Relaxed point defects in Tl4MoO5 (P213)

Each is one defect in a periodic cell, named by the atoms that it adds and removes. Nearby atoms may have rearranged, and its site needn't be the most stable one. Unless it was free, the lattice is the bulk crystal's, which may come from another functional.

One O vacancy (Mo8O39Tl32, charge +2), loosely relaxed in r2SCAN:
79
Lattice="10.0139 10.0139 0 10.0139 0 -10.0139 0 10.0139 -10.0139" pbc="T T T"
Tl 10.335 10.324 -19.722
O 17.972 16.914 -17.034
Tl 15.848 15.829 -16.919
Tl 7.999 8.967 -16.036
O 10.852 9.184 -15.695
Tl 19.476 15.609 -15.719
Tl 10.202 11.684 -15.222
Tl 14.314 19.481 -14.434
Tl 14.342 9.618 -14.331
Tl 15.833 13.126 -14.197
Tl 13.128 15.846 -14.216
O 15.945 15.928 -14.128
O 8.436 7.343 -13.956
O 12.302 11.374 -13.566
Mo 6.945 6.94 -13.091
O 13.006 17.972 -13.134
O 13.044 8.078 -13.018
Tl 10.877 8.953 -12.921
O 6.056 8.42 -12.697
O 13.734 13.634 -12.42
Mo 12.85 12.149 -12.066
O 16.908 13.011 -12.067
Tl 8.963 3.994 -12.02
O 7.004 13.038 -11.955
Tl 9.1 14.155 -11.83
O 7.335 6.061 -11.605
O 13.922 11.041 -11.17
Tl 3.986 8.009 -11.066
Tl 7.113 10.87 -11.085
Tl 16.779 10.878 -11.052
O 11.438 12.542 -11.081
Tl 14.159 8.206 -10.926
O 4.35 10.88 -10.838
Tl 15.597 14.325 -10.571
Tl 5.693 14.333 -10.41
Tl 11.685 4.817 -9.818
Tl 10.612 10.612 -9.429
O 9.183 4.34 -9.164
Tl 8.973 16.771 -9.156
Tl 8.946 7.113 -9.143
O 8.864 13.91 -9.013
Tl 11.754 14.136 -8.972
O 6.983 2.515 -8.93
O 6.477 12.293 -8.659
O 12.52 8.942 -8.604
Tl 4.817 10.187 -8.348
Tl 14.139 11.052 -8.283
O 2.195 9.56 -8.236
Mo 8.412 3.107 -8.117
O 12.005 11.996 -8.04
Mo 7.978 12.845 -7.892
O 9.558 1.768 -7.834
O 11.363 6.462 -7.714
O 1.074 6.989 -7.516
O 8.967 11.436 -7.497
Mo 12.133 7.969 -7.182
O 8.076 7.011 -6.975
Mo 1.893 8.408 -6.906
Tl 6.025 5.86 -6.823
O 7.967 3.807 -6.562
O 7.632 13.737 -6.411
O 13.616 7.627 -6.291
O 3.435 7.945 -6.194
O 11.018 8.869 -6.121
Tl 8.202 9.105 -5.86
Tl 11.072 11.752 -5.9
Tl 9.623 5.699 -5.677
Tl 3.189 6.022 -4.148
O 5.958 5.952 -4.075
Tl 5.857 3.187 -3.993
O 8.55 7.239 -3.805
Tl 10.87 8.975 -3.259
O 2.487 1.075 -2.996
Mo 6.986 6.982 -3.027
O 6.195 8.539 -2.77
O 3.798 3.454 -2.066
Mo 3.107 1.905 -1.59
O 7.233 6.186 -1.47
O 1.787 2.2 -0.426

One O vacancy (Mo8O39Tl32, charge +1, atomic moments summing to 0.3 μB), loosely relaxed in r2SCAN:
79
Lattice="10.0139 10.0139 0 10.0139 0 -10.0139 0 10.0139 -10.0139" pbc="T T T"
O 9.556 11.774 -17.736
O 17.921 16.967 -16.989
Tl 15.825 15.838 -16.893
Tl 7.928 9.006 -15.949
Tl 19.445 15.692 -15.686
O 10.764 9.174 -15.599
Tl 10.113 11.69 -15.181
Tl 14.34 9.65 -14.362
Tl 14.338 19.422 -14.437
Tl 13.149 15.799 -14.301
Tl 15.823 13.133 -14.153
O 15.902 15.928 -14.076
O 8.362 7.373 -13.89
O 12.263 11.365 -13.528
O 12.998 17.888 -13.226
Mo 6.887 6.935 -13.009
O 13.113 8.089 -13.017
Tl 10.924 8.921 -12.85
O 5.994 8.392 -12.588
O 13.703 13.634 -12.399
Tl 8.951 3.963 -11.987
Mo 12.792 12.166 -12.035
O 16.898 12.979 -12.031
O 7.034 13.059 -11.958
Tl 9.1 14.222 -11.781
O 7.318 6.027 -11.548
Tl 7.119 10.876 -11.083
O 13.826 11.058 -11.104
O 11.361 12.585 -11.076
Tl 3.62 8.042 -11.006
Tl 16.901 10.828 -11.026
Tl 14.283 8.248 -10.948
O 4.397 10.965 -10.84
Tl 15.596 14.277 -10.516
Tl 5.687 14.307 -10.419
Tl 0.372 10.253 -9.961
Tl 11.661 4.815 -9.885
Tl 10.631 10.596 -9.391
O 9.199 4.278 -9.174
Tl 8.971 7.07 -9.128
Tl 8.892 16.88 -9.133
O 8.877 13.949 -8.984
O 6.991 2.419 -8.912
Tl 11.773 14.117 -8.927
O 12.564 8.8 -8.801
O 6.536 12.262 -8.638
Tl 4.729 10.19 -8.379
Tl 14.187 10.984 -8.334
Mo 8.417 3.057 -8.108
O 2.109 9.709 -8.109
O 12.076 11.96 -8.052
Mo 8.006 12.873 -7.86
O 11.391 6.4 -7.712
O 0.993 7.102 -7.575
O 9.035 11.503 -7.432
Mo 12.169 7.944 -7.302
Tl 6.083 5.885 -6.862
O 8.158 6.992 -6.943
Mo 1.807 8.483 -6.865
O 7.927 3.816 -6.591
O 13.647 7.668 -6.378
O 7.614 13.781 -6.398
O 11.049 8.941 -6.349
O 3.357 7.984 -6.188
Tl 11.171 11.702 -5.878
Tl 8.363 9.085 -5.808
Tl 9.666 5.618 -5.687
Tl 3.223 6.049 -4.184
O 5.992 5.934 -4.149
Tl 5.899 3.171 -4.016
O 8.637 7.104 -3.755
O 2.571 1.061 -3.071
Mo 7.01 6.963 -3.081
Tl 10.898 8.955 -3.094
O 6.297 8.571 -2.951
O 3.827 3.465 -2.154
Mo 3.139 1.92 -1.653
O 7.111 6.239 -1.472
O 1.79 2.267 -0.541

One Tl vacancy (Mo8O40Tl31, charge -1), loosely relaxed in r2SCAN:
79
Lattice="10.0139 10.0139 0 10.0139 0 -10.0139 0 10.0139 -10.0139" pbc="T T T"
Tl 10.549 10.598 -19.497
O 12.049 12.049 -18.527
O 18.162 17 -16.994
Tl 16.046 15.982 -16.817
O 10.964 8.518 -15.878
Tl 8.318 9.138 -15.949
Tl 19.56 15.669 -15.559
Tl 14.53 9.439 -14.524
Tl 14.565 19.497 -14.484
Tl 13.236 16.01 -14.128
Tl 15.884 13.247 -14.021
O 16.043 16.07 -13.97
O 8.597 7.365 -13.719
O 12.813 11.191 -13.568
Tl 11.01 9.127 -13.267
O 13.138 8.08 -13.091
O 13.096 18.151 -13.126
Mo 7.061 7.071 -12.912
O 6.245 8.606 -12.587
O 13.741 13.611 -12.312
Mo 12.969 12.041 -12.039
O 6.9 13.107 -11.919
O 16.876 13.095 -11.884
Tl 9.018 4.062 -11.792
Tl 9.048 14.101 -11.811
O 7.348 6.226 -11.387
O 11.366 12.262 -11.329
O 3.962 10.987 -11.198
Tl 14.112 8.226 -10.951
Tl 4.039 8.26 -10.97
Tl 6.748 10.992 -10.86
O 13.979 11.067 -10.92
Tl 16.783 10.985 -10.812
Tl 5.504 14.519 -10.554
Tl 15.505 14.52 -10.511
Tl 10.536 10.559 -9.45
Tl 11.795 4.128 -9.297
Tl 11.863 14.073 -9.177
Tl 9.175 16.873 -9.101
O 8.947 3.925 -9.002
Tl 9.146 6.737 -9.028
O 9.031 14.024 -9.026
O 6.417 12.808 -8.75
O 6.304 2.789 -8.688
O 12.307 8.752 -8.603
O 2.209 8.771 -8.477
Tl 3.981 10.956 -8.21
Tl 14.06 10.943 -8.148
O 11.934 11.967 -8.072
Mo 7.982 13.035 -7.965
Mo 7.911 2.917 -7.943
O 8.581 1.305 -7.802
O 8.743 11.466 -7.69
O 1.414 6.183 -7.449
O 11.255 6.43 -7.247
Mo 2.07 7.776 -7.028
Mo 12.052 7.987 -7.032
O 8.099 6.878 -6.906
Tl 5.979 5.839 -6.788
O 7.746 3.687 -6.354
O 7.755 13.865 -6.42
O 3.661 7.597 -6.27
O 13.608 7.741 -6.231
O 11.014 9.043 -6.024
Tl 8.198 9.023 -5.928
Tl 10.905 11.887 -5.948
Tl 9.487 5.489 -5.49
Tl 3.204 5.951 -4.071
Tl 5.91 3.214 -4.047
O 6.061 6.044 -3.958
O 2.795 1.327 -3.815
O 8.627 7.377 -3.723
Tl 10.976 9.184 -3.239
Mo 7.083 7.081 -2.918
O 6.263 8.618 -2.631
O 3.735 3.629 -2.328
Mo 2.951 2.046 -2.201
O 1.347 2.236 -1.512
O 7.361 6.266 -1.372

One interstitial O atom (Mo8O41Tl32, charge -2), loosely relaxed in r2SCAN:
81
Lattice="10.0139 10.0139 0 10.0139 0 -10.0139 0 10.0139 -10.0139" pbc="T T T"
Tl 10.395 10.521 -19.553
O 11.708 11.81 -18.039
O 18.156 16.947 -16.933
Tl 16.032 15.929 -16.771
O 11.007 8.943 -16.046
Tl 10.735 11.718 -15.975
Tl 8.182 9.048 -15.907
Tl 19.588 15.61 -15.515
Tl 14.514 9.457 -14.485
Tl 4.443 9.756 -14.195
Tl 15.926 13.187 -14.09
Tl 13.291 16.11 -14.126
O 16.146 15.985 -13.934
O 8.669 7.384 -13.776
O 12.71 11.236 -13.604
Tl 11.004 9.091 -13.223
O 13.112 8.03 -13.135
O 13.057 18.155 -13.065
Mo 7.162 7.023 -12.913
O 6.316 8.522 -12.569
O 13.821 13.578 -12.33
Mo 13.01 12.034 -12.054
O 16.965 12.966 -11.988
Tl 9.148 3.914 -11.901
O 6.745 13.097 -11.918
Tl 8.893 14.009 -11.783
O 4.165 10.698 -11.602
O 7.534 6.188 -11.403
O 11.486 12.306 -11.21
Tl 14.094 8.14 -10.981
O 14.056 10.987 -11.048
Tl 4.083 8.246 -10.937
Tl 16.82 10.88 -10.906
Tl 6.575 11.003 -10.822
Tl 5.261 14.523 -10.59
Tl 15.662 14.458 -10.601
O 3.663 12.741 -10.134
Tl 10.584 10.577 -9.362
O 8.644 3.913 -9.18
Tl 11.79 3.9 -9.12
Tl 11.939 14.041 -9.078
Tl 9.194 16.808 -9.058
Tl 9.29 6.645 -9.042
O 9.151 14.083 -8.903
O 2.158 8.739 -8.698
O 6.501 12.952 -8.714
O 6.115 2.659 -8.636
O 12.292 8.665 -8.603
Tl 3.973 11.126 -8.396
Tl 14.13 10.821 -8.137
Mo 7.749 2.925 -8.002
O 12.055 11.941 -8.013
Mo 8.047 13.086 -7.899
O 8.568 1.378 -7.759
O 8.76 11.493 -7.669
O 1.361 6.362 -7.299
Mo 2.056 7.979 -7.112
O 11.317 6.473 -7.012
O 8.183 6.886 -6.95
Mo 12.096 8.052 -6.956
Tl 6.03 5.958 -6.808
O 7.664 3.789 -6.466
O 3.659 7.843 -6.394
O 7.79 13.865 -6.323
O 13.671 7.884 -6.185
Tl 8.291 9.063 -5.983
O 11.067 9.188 -6.022
Tl 11.056 11.942 -5.811
Tl 9.48 5.497 -5.464
Tl 3.251 5.905 -4.21
Tl 5.799 3.182 -4.045
O 6.061 6.077 -3.966
O 8.603 7.444 -3.867
O 2.555 1.338 -3.53
Tl 11.013 9.349 -3.118
Mo 7.122 7.11 -2.962
O 3.674 3.66 -2.607
O 6.288 8.633 -2.601
Mo 3.022 2.133 -1.901
O 7.541 6.285 -1.467
O 1.329 2.195 -1.275

One interstitial O atom (Mo8O41Tl32, charge -1, atomic moments summing to 0.8 μB), loosely relaxed in r2SCAN:
81
Lattice="10.0139 10.0139 0 10.0139 0 -10.0139 0 10.0139 -10.0139" pbc="T T T"
Tl 10.342 10.481 -19.515
O 11.682 11.894 -17.929
O 18.123 16.942 -16.925
Tl 16.01 15.902 -16.764
O 10.999 9.03 -16.039
Tl 8.138 9.05 -15.917
Tl 10.658 11.754 -15.834
Tl 19.586 15.622 -15.526
Tl 14.513 9.508 -14.485
Tl 14.448 19.694 -14.218
Tl 15.933 13.191 -14.098
Tl 13.276 16.058 -14.09
O 16.148 15.966 -13.92
O 8.65 7.398 -13.788
O 12.652 11.278 -13.623
O 13.118 8.054 -13.163
Tl 10.995 9.083 -13.204
O 13.071 18.136 -13.031
Mo 7.155 7.024 -12.914
O 6.279 8.515 -12.585
O 13.802 13.604 -12.354
Mo 12.992 12.061 -12.073
O 16.941 13.016 -11.971
Tl 9.11 3.931 -11.887
O 6.773 13.122 -11.905
Tl 8.942 14.025 -11.79
O 4.207 10.819 -11.588
O 7.547 6.208 -11.396
O 11.49 12.335 -11.191
O 14.056 11.005 -11.095
Tl 14.104 8.159 -11.007
Tl 4.107 8.251 -10.907
Tl 16.773 10.917 -10.91
Tl 6.656 11.033 -10.837
Tl 15.619 14.502 -10.612
Tl 5.328 14.552 -10.551
O 3.651 12.803 -10.016
Tl 10.591 10.532 -9.413
Tl 11.812 3.736 -9.154
O 8.797 3.861 -9.16
Tl 9.375 6.585 -9.064
Tl 11.918 14.03 -9.051
Tl 9.158 16.824 -9.048
O 9.136 14.095 -8.908
O 6.189 2.712 -8.691
O 2.176 8.844 -8.681
O 6.482 12.957 -8.696
O 12.31 8.667 -8.569
Tl 3.976 11.187 -8.293
Tl 14.11 10.83 -8.158
Mo 7.807 2.926 -8.005
O 12.015 11.896 -8.019
Mo 8.046 13.078 -7.91
O 8.555 1.351 -7.723
O 8.762 11.476 -7.727
O 1.318 6.462 -7.32
O 11.407 6.361 -7.106
Mo 2.041 8.06 -7.104
O 8.242 6.867 -7.014
Mo 12.121 7.97 -6.958
Tl 6.063 5.969 -6.859
O 7.703 3.806 -6.478
O 3.635 7.882 -6.372
O 7.824 13.824 -6.315
O 13.697 7.842 -6.175
Tl 8.283 9.039 -6.034
O 11.04 9.021 -5.984
Tl 10.939 11.848 -5.884
Tl 9.519 5.506 -5.485
Tl 3.27 5.96 -4.248
Tl 5.826 3.21 -4.031
O 6.088 6.053 -4.014
O 8.609 7.459 -3.891
O 2.479 1.346 -3.533
Tl 10.968 9.219 -3.113
Mo 7.129 7.095 -2.994
O 3.617 3.659 -2.551
O 6.268 8.597 -2.613
Mo 2.98 2.104 -1.975
O 7.559 6.266 -1.507
O 1.352 2.154 -1.178

One interstitial Tl atom (Mo8O40Tl33, charge +3), loosely relaxed in r2SCAN:
81
Lattice="10.0139 10.0139 0 10.0139 0 -10.0139 0 10.0139 -10.0139" pbc="T T T"
Tl 10.685 10.572 -19.635
O 12.002 12.25 -18.225
O 18.091 17.008 -16.833
Tl 16.01 15.927 -16.705
Tl 10.955 11.866 -15.975
Tl 8.193 9.137 -15.92
O 11.147 9.002 -15.721
Tl 19.498 15.668 -15.464
Tl 14.429 19.434 -14.519
Tl 14.034 9.204 -14.11
Tl 16.006 13.274 -14.114
Tl 13.264 15.906 -14.1
O 16.163 16.063 -13.754
O 8.616 7.567 -13.642
O 12.592 11.345 -13.578
O 13.068 18.056 -13.136
Tl 10.653 9.267 -13.04
Mo 7.104 7.2 -12.792
O 6.181 8.685 -12.59
O 13.837 13.619 -12.297
O 12.495 7.511 -12.191
Tl 9.134 4.24 -11.959
Mo 12.993 12.093 -12.024
O 17.137 13.233 -12.024
O 6.95 13.092 -11.853
Tl 9.083 14.166 -11.748
O 7.479 6.496 -11.192
O 14.061 10.986 -11.107
Tl 16.959 11.042 -11.073
O 11.503 12.376 -11.113
Tl 3.984 8.255 -10.966
O 3.952 11.168 -10.935
Tl 6.834 10.99 -10.808
Tl 11.396 6.517 -10.719
Tl 14.483 8.297 -10.596
Tl 5.544 14.472 -10.565
Tl 15.63 14.568 -10.622
Tl 10.641 10.5 -9.428
Tl 11.794 4.094 -9.17
O 9.103 4.127 -9.121
Tl 9.007 6.74 -9.102
O 12.278 8.103 -8.973
Tl 11.873 14.04 -9.014
O 9.048 14.1 -8.965
Tl 9.084 16.882 -8.985
O 6.546 2.701 -8.937
O 6.467 12.795 -8.703
O 2.325 9.011 -8.342
Tl 14.209 10.935 -8.208
Tl 4.139 11.071 -8.185
Mo 8.087 3.005 -8.127
O 12.061 11.821 -8.069
O 8.956 1.487 -7.9
Mo 8.04 13.045 -7.934
O 8.857 11.487 -7.73
O 11.344 6.011 -7.265
O 1.151 6.571 -7.304
Mo 12.03 7.649 -7.253
O 8.028 6.862 -7.228
Mo 2.058 8.031 -6.896
Tl 5.802 5.802 -6.845
O 7.78 3.744 -6.562
O 10.905 8.775 -6.468
O 13.558 7.648 -6.4
O 7.813 13.815 -6.359
O 3.612 7.589 -6.167
Tl 8.164 9.057 -6.109
Tl 10.969 11.661 -5.981
Tl 9.414 5.505 -5.542
O 5.87 5.996 -4.078
Tl 6.065 3.104 -4.028
Tl 3.073 5.697 -4.011
O 8.433 7.347 -3.966
O 2.619 1.147 -3.485
Tl 10.931 9.011 -3.276
Mo 6.937 7.031 -3.08
O 6.112 8.568 -2.759
O 3.839 3.581 -2.518
Mo 2.961 2.111 -2.054
O 7.274 6.225 -1.549
O 1.437 2.58 -1.263

One interstitial Tl atom (Mo8O40Tl33, charge +1), relaxed in r2SCAN:
81
Lattice="10.0139 10.0139 0 10.0139 0 -10.0139 0 10.0139 -10.0139" pbc="T T T"
Tl 10.488 10.541 -19.507
O 11.896 11.914 -18.135
O 17.974 16.974 -17.282
Tl 15.924 15.669 -16.731
O 10.99 9.007 -16.102
Tl 8.203 9.061 -15.996
Tl 10.889 11.848 -16.005
Tl 19.429 15.592 -15.667
Tl 14.436 9.578 -14.534
Tl 14.491 19.467 -14.52
Tl 13.22 15.948 -14.076
Tl 15.908 13.177 -14.027
O 16.082 15.979 -14.026
O 8.612 7.347 -13.869
O 12.65 11.356 -13.64
O 12.956 8.144 -13.265
Tl 10.842 9.202 -13.327
O 13.127 18.093 -13.105
Mo 7.09 7.036 -13.016
O 6.247 8.559 -12.737
O 13.8 13.614 -12.264
Mo 12.936 12.086 -12.061
O 16.925 13.086 -11.903
O 6.918 13.172 -11.903
Tl 9.071 4.061 -11.813
Tl 9.059 14.148 -11.831
O 7.412 6.242 -11.474
O 11.391 12.386 -11.249
Tl 13.831 8.176 -11.131
O 13.927 10.97 -11.067
Tl 4.136 8.219 -10.976
O 4.006 11.038 -11.034
Tl 6.811 11 -10.947
Tl 16.775 11.016 -10.9
Tl 5.53 14.504 -10.507
Tl 15.582 14.537 -10.512
Tl 10.578 10.453 -9.537
Tl 9.471 16.615 -9.193
Tl 11.777 4.03 -9.134
Tl 11.918 13.938 -9.061
O 8.935 3.92 -9.016
Tl 9.114 6.747 -8.995
Tl 16.499 8.099 -9.021
O 9.08 13.937 -8.992
O 6.465 12.684 -8.788
O 6.332 2.677 -8.716
O 2.248 8.73 -8.676
O 12.283 8.613 -8.607
Tl 14.075 10.729 -8.276
Tl 4.02 10.905 -8.247
O 12.023 11.781 -8.114
Mo 8.024 12.901 -7.986
Mo 7.903 2.927 -7.944
O 8.811 11.338 -7.757
O 8.678 1.359 -7.668
O 1.302 6.386 -7.278
O 11.264 6.289 -7.225
Mo 2.049 7.982 -7.09
Mo 12.081 7.843 -7.03
O 8.089 6.919 -6.865
Tl 5.963 5.919 -6.739
O 7.688 3.766 -6.405
O 7.764 13.683 -6.42
O 13.675 7.592 -6.301
O 3.62 7.795 -6.312
O 11.091 8.903 -5.982
Tl 10.98 11.708 -5.98
Tl 8.239 9.056 -5.874
Tl 9.434 5.544 -5.43
Tl 3.171 5.989 -4.195
Tl 5.864 3.27 -4.009
O 5.983 6.05 -3.793
O 2.737 1.273 -3.616
O 8.526 7.402 -3.642
Tl 11.009 9.118 -3.19
Mo 6.988 7.158 -2.823
O 6.144 8.7 -2.649
O 3.743 3.627 -2.268
Mo 2.965 2.055 -2.048
O 1.398 2.272 -1.26
O 7.26 6.493 -1.186

One interstitial Tl atom (Mo8O40Tl33, charge +2, atomic moments summing to 0.9 μB), loosely relaxed in r2SCAN:
81
Lattice="10.0139 10.0139 0 10.0139 0 -10.0139 0 10.0139 -10.0139" pbc="T T T"
Tl 10.672 10.536 -19.589
O 11.975 12.031 -18.126
O 18.096 16.999 -16.868
Tl 16.004 15.931 -16.768
Tl 10.899 11.837 -15.974
Tl 8.182 9.127 -15.931
O 11.127 9.019 -15.808
Tl 19.472 15.642 -15.457
Tl 14.436 19.475 -14.558
Tl 14.197 9.312 -14.21
Tl 13.26 15.949 -14.17
Tl 15.963 13.296 -14.102
O 16.136 16.077 -13.913
O 8.612 7.533 -13.683
O 12.614 11.31 -13.551
O 13.07 18.082 -13.178
Tl 10.764 9.309 -13.135
Mo 7.072 7.172 -12.887
O 6.166 8.669 -12.655
O 12.81 7.848 -12.523
O 13.792 13.658 -12.328
Mo 13.001 12.113 -12.019
O 17.033 13.224 -11.995
Tl 9.095 4.212 -11.885
O 6.944 13.082 -11.862
Tl 9.076 14.138 -11.754
O 7.391 6.41 -11.316
O 14.105 11.066 -11.075
O 11.504 12.372 -11.119
Tl 4.008 8.259 -11.016
Tl 16.948 11.056 -11.039
Tl 11.495 6.66 -10.946
O 3.946 11.143 -10.933
Tl 6.803 10.977 -10.815
Tl 14.49 8.369 -10.68
Tl 15.587 14.556 -10.574
Tl 5.528 14.469 -10.55
Tl 10.621 10.503 -9.436
Tl 11.847 4.038 -9.069
O 9.045 4.074 -9.071
Tl 8.915 6.811 -9.01
O 12.258 8.212 -8.975
Tl 11.873 14.033 -9.001
O 9.035 14.093 -8.97
Tl 9.115 16.868 -8.994
O 6.479 2.674 -8.878
O 6.46 12.774 -8.728
O 2.367 8.879 -8.397
Tl 14.206 10.929 -8.186
Tl 4.117 10.975 -8.166
Mo 8.036 2.956 -8.082
O 12.053 11.834 -8.069
O 8.882 1.42 -7.883
Mo 8.023 13.035 -7.944
O 8.848 11.486 -7.73
O 11.292 6.123 -7.268
O 1.175 6.511 -7.259
Mo 12.018 7.739 -7.263
O 7.984 6.833 -6.96
Mo 2.069 7.988 -6.906
Tl 5.839 5.762 -6.785
O 7.756 3.671 -6.5
O 10.918 8.878 -6.455
O 13.553 7.696 -6.409
O 7.775 13.809 -6.373
O 3.608 7.579 -6.122
Tl 8.171 9.016 -5.971
Tl 10.944 11.671 -5.989
Tl 9.428 5.452 -5.512
Tl 6.016 3.101 -4.017
Tl 3.158 5.801 -4.03
O 5.942 5.963 -4.01
O 8.523 7.292 -3.845
O 2.644 1.166 -3.501
Tl 10.945 9.06 -3.294
Mo 6.996 7.009 -3.008
O 6.18 8.56 -2.741
O 3.804 3.593 -2.448
Mo 2.947 2.098 -2.037
O 7.288 6.229 -1.454
O 1.41 2.504 -1.252

O in place of one Tl atom (Mo8O41Tl31, charge +1), loosely relaxed in r2SCAN:
80
Lattice="10.0139 10.0139 0 10.0139 0 -10.0139 0 10.0139 -10.0139" pbc="T T T"
O 12.131 12.558 -17.595
O 13.438 12.588 -17.526
O 17.981 16.94 -17.08
Tl 15.866 15.853 -16.931
Tl 8.046 9.041 -16.078
O 10.861 9.112 -15.927
Tl 19.46 15.606 -15.76
Tl 10.607 11.716 -15.67
Tl 14.33 9.487 -14.515
Tl 14.39 19.44 -14.456
Tl 15.834 13.147 -14.15
Tl 13.137 15.901 -14.065
O 15.968 15.967 -14.116
O 8.489 7.352 -13.977
O 12.502 11.257 -13.581
Mo 7.005 6.973 -13.093
O 12.981 8.059 -13.113
Tl 10.844 9.02 -13.128
O 13.064 18.047 -13.019
O 6.145 8.465 -12.684
O 13.775 13.546 -12.341
Mo 12.891 12.047 -12.046
O 16.898 13.023 -12.021
Tl 9.004 3.973 -11.934
O 6.925 13.107 -11.944
Tl 9.04 14.191 -11.801
O 7.401 6.094 -11.612
O 11.395 12.416 -11.176
Tl 7.047 10.914 -11.106
O 13.901 10.957 -11.051
Tl 4.098 8.153 -10.971
Tl 14.057 8.178 -11.011
Tl 16.83 10.88 -11.008
O 4.265 10.957 -10.952
Tl 15.59 14.41 -10.591
Tl 5.537 14.312 -10.453
Tl 11.592 4.326 -9.4
Tl 10.605 10.527 -9.444
Tl 8.974 16.891 -9.202
O 8.944 4.156 -9.128
Tl 8.964 6.928 -9.071
Tl 11.838 14.072 -9.056
O 9.014 13.956 -9.005
O 6.55 2.513 -8.926
O 6.583 12.381 -8.845
O 12.376 8.766 -8.533
O 2.319 9.201 -8.436
Tl 4.562 10.509 -8.379
Tl 14.141 10.841 -8.247
Mo 8.032 2.997 -8.085
O 12.021 11.89 -8.102
Mo 8.035 12.885 -7.963
O 9.017 1.596 -7.738
O 1.031 6.751 -7.604
O 8.976 11.446 -7.547
O 11.125 6.419 -7.427
Mo 1.893 8.198 -7.068
Mo 12.002 7.908 -7.037
Tl 5.888 5.919 -6.876
O 8.026 6.963 -6.925
O 7.609 3.801 -6.565
O 7.595 13.752 -6.491
O 13.501 7.533 -6.182
O 3.376 7.7 -6.236
O 10.984 8.948 -5.997
Tl 11.07 11.79 -5.914
Tl 8.204 9.06 -5.832
Tl 9.391 5.518 -5.59
Tl 3.102 5.948 -4.159
O 5.945 5.949 -4.13
Tl 5.828 3.21 -4.046
O 8.508 7.259 -3.74
O 2.642 1.113 -3.344
Tl 10.929 9.089 -3.101
Mo 6.919 6.976 -3.027
O 6.091 8.517 -2.783
O 3.763 3.524 -2.205
Mo 3.054 1.939 -1.836
O 7.1 6.155 -1.475
O 1.619 2.17 -0.87

O in place of one Tl atom (Mo8O41Tl31, charge -1), loosely relaxed in r2SCAN:
80
Lattice="10.0139 10.0139 0 10.0139 0 -10.0139 0 10.0139 -10.0139" pbc="T T T"
O 11.876 11.875 -18.163
O 12.772 12.765 -17.264
O 18.137 16.885 -16.975
Tl 15.978 15.89 -16.866
O 11.015 8.848 -16.004
Tl 8.28 9.031 -15.99
Tl 10.84 11.779 -15.982
Tl 19.476 15.486 -15.544
Tl 14.507 19.478 -14.557
Tl 14.447 9.455 -14.545
Tl 15.877 13.181 -14.066
Tl 13.184 15.985 -14.146
O 16.025 16.009 -14.046
O 8.602 7.273 -13.785
O 12.633 11.197 -13.611
Tl 10.947 9.049 -13.266
O 13.08 18.146 -13.156
O 13.095 8.053 -13.128
Mo 7.04 7.026 -13.001
O 6.247 8.583 -12.754
O 13.713 13.576 -12.38
Mo 12.904 12.036 -12.082
O 6.908 13.097 -11.972
O 16.869 13.068 -11.906
Tl 9.023 4.031 -11.751
Tl 9.029 14.125 -11.83
O 7.28 6.228 -11.445
O 11.352 12.325 -11.289
O 4.05 11.046 -11.161
Tl 14.117 8.197 -11.005
Tl 4.051 8.29 -10.992
Tl 6.776 10.949 -10.983
O 13.932 11.023 -11.02
Tl 16.77 10.966 -10.85
Tl 5.489 14.446 -10.566
Tl 15.481 14.5 -10.567
Tl 10.537 10.529 -9.494
Tl 11.784 4.045 -9.182
Tl 9.052 6.764 -9.079
Tl 11.819 14.063 -9.123
Tl 9.176 16.778 -9.067
O 8.862 4.03 -9.007
O 9.001 13.944 -9.008
O 6.425 12.618 -8.832
O 6.257 2.758 -8.749
O 12.325 8.73 -8.665
O 2.182 8.581 -8.64
Tl 4.048 10.842 -8.239
Tl 14.065 10.906 -8.21
O 11.936 11.93 -8.101
Mo 7.853 2.95 -7.988
Mo 7.949 12.91 -7.991
O 8.591 1.381 -7.827
O 8.759 11.368 -7.693
O 11.19 6.411 -7.387
O 1.267 6.246 -7.26
Mo 2.025 7.845 -7.071
Mo 12.029 7.939 -7.114
O 8.057 6.914 -6.931
Tl 5.932 5.873 -6.831
O 7.641 13.726 -6.457
O 7.665 3.699 -6.385
O 13.563 7.641 -6.294
O 3.627 7.659 -6.321
O 11.01 9.001 -6.092
Tl 10.921 11.825 -5.967
Tl 8.2 9.033 -5.902
Tl 9.452 5.491 -5.573
Tl 3.192 5.926 -4.152
Tl 5.869 3.194 -4.086
O 6.029 6.013 -4.015
O 2.772 1.276 -3.751
O 8.616 7.296 -3.747
Tl 10.976 9.188 -3.248
Mo 7.051 7.049 -2.968
O 6.251 8.605 -2.729
O 3.698 3.649 -2.348
Mo 2.961 2.041 -2.156
O 1.392 2.189 -1.417
O 7.281 6.252 -1.409
